Relaxed structures from a DFT study of cyclo[CCCHCHCHCH] adsorbed on Al-terminated RuAl(100)

They can include metastable forms and reference structures, such as a clean host or a free molecule. Learned potentials proposed many of the starting structures, and made any amorphous part.

A slab (Al48C6H4Ru36), relaxed in rev-vdW-DF2 with the first 48 atoms held:
94
Lattice="10.7907 0 0 -4.1503 9.9606 0 0 0 27.5" pbc="T T F"
Al 0 0 6
Al 4.15 0.83 6
Al 8.3 1.66 6
Al 1.66 2.49 6
Al 5.81 3.32 6
Al -0.83 4.15 6
Al 3.32 4.98 6
Al 7.471 5.81 6
Al 0.83 6.64 6
Al 4.98 7.471 6
Al -1.66 8.3 6
Al 2.49 9.131 6
Ru 2.075 0.415 7.496
Ru 6.225 1.245 7.496
Ru -0.415 2.075 7.496
Ru 3.735 2.905 7.496
Ru 7.886 3.735 7.496
Ru 1.245 4.565 7.496
Ru 5.395 5.395 7.496
Ru -1.245 6.225 7.496
Ru 2.905 7.056 7.496
Ru 7.055 7.886 7.496
Ru 0.415 8.716 7.496
Ru 4.565 9.546 7.496
Al 0 0 8.993
Al 4.15 0.83 8.993
Al 8.3 1.66 8.993
Al 1.66 2.49 8.993
Al 5.81 3.32 8.993
Al -0.83 4.15 8.993
Al 3.32 4.98 8.993
Al 7.471 5.81 8.993
Al 0.83 6.64 8.993
Al 4.98 7.471 8.993
Al -1.66 8.3 8.993
Al 2.49 9.131 8.993
Ru 2.075 0.415 10.489
Ru 6.225 1.245 10.489
Ru -0.415 2.075 10.489
Ru 3.735 2.905 10.489
Ru 7.886 3.735 10.489
Ru 1.245 4.565 10.489
Ru 5.395 5.395 10.489
Ru -1.245 6.225 10.489
Ru 2.905 7.056 10.489
Ru 7.055 7.886 10.489
Ru 0.415 8.716 10.489
Ru 4.565 9.546 10.489
Al 10.771 0.016 11.986
Al 4.153 0.821 11.972
Al 8.304 1.658 11.978
Al 1.651 2.489 11.972
Al 5.812 3.319 11.967
Al -0.83 4.149 11.982
Al 3.318 4.981 11.967
Al 7.479 5.807 11.97
Al 0.827 6.643 11.978
Al 4.974 7.477 11.97
Al -1.638 8.289 11.986
Al 2.489 9.13 11.982
Ru 2.055 0.385 13.482
Ru 6.221 1.245 13.527
Ru 3.735 2.905 13.521
Ru 7.883 3.738 13.527
Ru 1.247 4.561 13.527
Ru 5.395 5.395 13.523
Ru 2.909 7.054 13.527
Ru 7.073 7.912 13.468
Ru -0.414 2.055 13.56
Ru -1.247 6.245 13.555
Ru 0.396 8.709 13.56
Ru 4.584 9.551 13.555
Al 4.111 0.819 14.78
Al 8.299 1.66 14.81
Al 1.665 2.45 14.78
Al 5.813 3.318 14.796
Al -0.831 4.151 14.792
Al 3.317 4.981 14.796
Al 7.466 5.85 14.777
Al 0.83 6.638 14.81
Al 5.019 7.482 14.777
Al 2.491 9.13 14.792
Al -1.686 8.315 15.055
Al -4.127 9.942 15.056
C -2.354 8.667 16.913
C -3.545 9.46 16.913
C -1.84 8.215 18.139
C 6.631 9.76 18.139
H 9.867 0.405 18.163
H -0.929 7.605 18.163
C -2.471 8.523 19.35
C -3.632 9.297 19.35
H -2.057 8.159 20.293
H 6.663 9.538 20.293

A slab (Al48C6H4Ru36), relaxed in rev-vdW-DF2 with the first 48 atoms held:
94
Lattice="10.7907 0 0 -4.1503 9.9606 0 0 0 27.5" pbc="T T F"
Al 0 0 6
Al 4.15 0.83 6
Al 8.3 1.66 6
Al 1.66 2.49 6
Al 5.81 3.32 6
Al -0.83 4.15 6
Al 3.32 4.98 6
Al 7.471 5.81 6
Al 0.83 6.64 6
Al 4.98 7.471 6
Al -1.66 8.3 6
Al 2.49 9.131 6
Ru 2.075 0.415 7.496
Ru 6.225 1.245 7.496
Ru -0.415 2.075 7.496
Ru 3.735 2.905 7.496
Ru 7.886 3.735 7.496
Ru 1.245 4.565 7.496
Ru 5.395 5.395 7.496
Ru -1.245 6.225 7.496
Ru 2.905 7.056 7.496
Ru 7.055 7.886 7.496
Ru 0.415 8.716 7.496
Ru 4.565 9.546 7.496
Al 0 0 8.993
Al 4.15 0.83 8.993
Al 8.3 1.66 8.993
Al 1.66 2.49 8.993
Al 5.81 3.32 8.993
Al -0.83 4.15 8.993
Al 3.32 4.98 8.993
Al 7.471 5.81 8.993
Al 0.83 6.64 8.993
Al 4.98 7.471 8.993
Al -1.66 8.3 8.993
Al 2.49 9.131 8.993
Ru 2.075 0.415 10.489
Ru 6.225 1.245 10.489
Ru -0.415 2.075 10.489
Ru 3.735 2.905 10.489
Ru 7.886 3.735 10.489
Ru 1.245 4.565 10.489
Ru 5.395 5.395 10.489
Ru -1.245 6.225 10.489
Ru 2.905 7.056 10.489
Ru 7.055 7.886 10.489
Ru 0.415 8.716 10.489
Ru 4.565 9.546 10.489
Al 4.16 0.845 11.983
Al 8.291 1.657 11.975
Al 1.659 2.496 11.972
Al 5.807 3.315 11.975
Al -0.83 4.16 11.976
Al 3.321 4.97 11.976
Al 7.474 5.816 11.975
Al 0.831 6.635 11.972
Al 4.99 7.474 11.976
Al -1.67 8.286 11.983
Al 2.496 9.132 11.972
Al 6.635 9.959 11.972
Ru 2.098 0.4 13.477
Ru 6.2 1.237 13.549
Ru -0.424 2.081 13.533
Ru 3.738 2.878 13.549
Ru 7.883 3.737 13.524
Ru 1.245 4.565 13.533
Ru 5.398 5.394 13.524
Ru -1.247 6.252 13.549
Ru 2.914 7.05 13.534
Ru 7.081 7.894 13.549
Ru 0.393 8.73 13.476
Ru 4.565 9.546 13.533
Al 0.036 0.007 14.782
Al 8.279 1.654 14.795
Al 1.667 2.454 14.782
Al 5.807 3.315 14.804
Al -0.833 4.173 14.795
Al 3.323 4.958 14.795
Al 7.474 5.816 14.804
Al 0.823 6.677 14.782
Al 5.002 7.476 14.795
Al 2.454 9.124 14.782
Al 4.132 0.802 15.052
Al -1.642 8.329 15.052
C 3.72 0.179 16.912
C -1.224 8.95 16.913
C 4.102 0.741 18.141
C -1.596 8.383 18.142
H 4.711 1.653 18.165
H -2.204 7.47 18.166
C 3.72 0.16 19.355
C -1.205 8.959 19.356
H 4.026 0.612 20.302
H -1.505 8.504 20.302

A slab (Al48C6H4Ru36), relaxed in rev-vdW-DF2 with the first 48 atoms held:
94
Lattice="10.7907 0 0 -4.1503 9.9606 0 0 0 27.5" pbc="T T F"
Al 0 0 6
Al 4.15 0.83 6
Al 8.3 1.66 6
Al 1.66 2.49 6
Al 5.81 3.32 6
Al -0.83 4.15 6
Al 3.32 4.98 6
Al 7.471 5.81 6
Al 0.83 6.64 6
Al 4.98 7.471 6
Al -1.66 8.3 6
Al 2.49 9.131 6
Ru 2.075 0.415 7.496
Ru 6.225 1.245 7.496
Ru -0.415 2.075 7.496
Ru 3.735 2.905 7.496
Ru 7.886 3.735 7.496
Ru 1.245 4.565 7.496
Ru 5.395 5.395 7.496
Ru -1.245 6.225 7.496
Ru 2.905 7.056 7.496
Ru 7.055 7.886 7.496
Ru 0.415 8.716 7.496
Ru 4.565 9.546 7.496
Al 0 0 8.993
Al 4.15 0.83 8.993
Al 8.3 1.66 8.993
Al 1.66 2.49 8.993
Al 5.81 3.32 8.993
Al -0.83 4.15 8.993
Al 3.32 4.98 8.993
Al 7.471 5.81 8.993
Al 0.83 6.64 8.993
Al 4.98 7.471 8.993
Al -1.66 8.3 8.993
Al 2.49 9.131 8.993
Ru 2.075 0.415 10.489
Ru 6.225 1.245 10.489
Ru -0.415 2.075 10.489
Ru 3.735 2.905 10.489
Ru 7.886 3.735 10.489
Ru 1.245 4.565 10.489
Ru 5.395 5.395 10.489
Ru -1.245 6.225 10.489
Ru 2.905 7.056 10.489
Ru 7.055 7.886 10.489
Ru 0.415 8.716 10.489
Ru 4.565 9.546 10.489
Al 0.003 0.005 11.975
Al 4.151 0.824 11.972
Al 8.31 1.663 11.976
Al 1.65 2.476 11.983
Al 5.817 3.322 11.972
Al -0.835 4.149 11.973
Al 3.329 4.995 11.983
Al 7.461 5.807 11.975
Al 0.83 6.646 11.973
Al 4.977 7.465 11.975
Al -1.66 8.31 11.975
Al 2.491 9.12 11.976
Ru 2.073 0.442 13.548
Ru 6.234 1.239 13.534
Ru 3.713 2.92 13.474
Ru 7.886 3.735 13.534
Ru 1.268 4.55 13.479
Ru 5.37 5.387 13.549
Ru -1.254 6.231 13.533
Ru 7.053 7.887 13.524
Ru 0.415 8.715 13.534
Ru 4.568 9.544 13.524
Ru -0.389 2.083 13.55
Ru 2.908 7.028 13.55
Al 0.004 0.005 14.804
Al 4.143 0.866 14.782
Al 8.322 1.666 14.796
Al 5.774 3.313 14.782
Al -0.794 4.158 14.783
Al 7.449 5.804 14.795
Al 0.837 6.604 14.783
Al 4.977 7.465 14.804
Al -1.663 8.323 14.795
Al 2.493 9.108 14.796
Al 1.68 2.518 15.052
Al 3.302 4.952 15.052
C 2.116 3.126 16.913
C 2.909 4.316 16.913
C 1.763 2.546 18.141
C 3.309 4.865 18.142
H 1.156 1.632 18.165
H 3.918 5.777 18.166
C 2.174 3.108 19.355
C 2.948 4.269 19.355
H 1.89 2.641 20.301
H 3.27 4.711 20.302

A slab (Al48C6H4Ru36), relaxed in rev-vdW-DF2 with the first 48 atoms held:
94
Lattice="10.7907 0 0 -4.1503 9.9606 0 0 0 27.5" pbc="T T F"
Al 0 0 6
Al 4.15 0.83 6
Al 8.3 1.66 6
Al 1.66 2.49 6
Al 5.81 3.32 6
Al -0.83 4.15 6
Al 3.32 4.98 6
Al 7.471 5.81 6
Al 0.83 6.64 6
Al 4.98 7.471 6
Al -1.66 8.3 6
Al 2.49 9.131 6
Ru 2.075 0.415 7.496
Ru 6.225 1.245 7.496
Ru -0.415 2.075 7.496
Ru 3.735 2.905 7.496
Ru 7.886 3.735 7.496
Ru 1.245 4.565 7.496
Ru 5.395 5.395 7.496
Ru -1.245 6.225 7.496
Ru 2.905 7.056 7.496
Ru 7.055 7.886 7.496
Ru 0.415 8.716 7.496
Ru 4.565 9.546 7.496
Al 0 0 8.993
Al 4.15 0.83 8.993
Al 8.3 1.66 8.993
Al 1.66 2.49 8.993
Al 5.81 3.32 8.993
Al -0.83 4.15 8.993
Al 3.32 4.98 8.993
Al 7.471 5.81 8.993
Al 0.83 6.64 8.993
Al 4.98 7.471 8.993
Al -1.66 8.3 8.993
Al 2.49 9.131 8.993
Ru 2.075 0.415 10.489
Ru 6.225 1.245 10.489
Ru -0.415 2.075 10.489
Ru 3.735 2.905 10.489
Ru 7.886 3.735 10.489
Ru 1.245 4.565 10.489
Ru 5.395 5.395 10.489
Ru -1.245 6.225 10.489
Ru 2.905 7.056 10.489
Ru 7.055 7.886 10.489
Ru 0.415 8.716 10.489
Ru 4.565 9.546 10.489
Al 4.141 0.831 11.971
Al 8.302 1.659 11.967
Al 1.66 2.49 11.982
Al 5.809 3.321 11.967
Al -0.821 4.149 11.971
Al 3.317 4.983 11.978
Al 7.465 5.818 11.971
Al 0.851 6.627 11.986
Al 4.98 7.47 11.982
Al -1.681 8.315 11.986
Al 2.494 9.122 11.971
Al -4.147 9.959 11.978
Ru 6.225 1.245 13.522
Ru -0.418 2.079 13.527
Ru 3.737 2.901 13.527
Ru 7.885 3.735 13.523
Ru 5.399 5.394 13.527
Ru -1.227 6.253 13.473
Ru 0.396 8.687 13.477
Ru 4.561 9.546 13.527
Ru 2.077 0.395 13.558
Ru 1.243 4.585 13.557
Ru 2.886 7.049 13.558
Ru 7.074 7.891 13.557
Al 10.789 0 14.81
Al 4.155 0.79 14.779
Al 8.303 1.658 14.796
Al 1.66 2.49 14.792
Al 5.808 3.322 14.796
Al -0.835 4.191 14.778
Al 3.321 4.979 14.81
Al 7.509 5.822 14.778
Al 4.981 7.47 14.792
Al 2.451 9.12 14.779
Al 0.805 6.657 15.055
Al -1.636 8.284 15.055
C 0.167 7.054 16.914
C -1.024 7.848 16.914
C 0.715 6.655 18.143
C -1.604 8.2 18.142
H 1.627 6.045 18.168
H -2.517 8.808 18.166
C 0.12 7.017 19.357
C -1.041 7.791 19.356
H 0.562 6.695 20.303
H -1.509 8.075 20.302
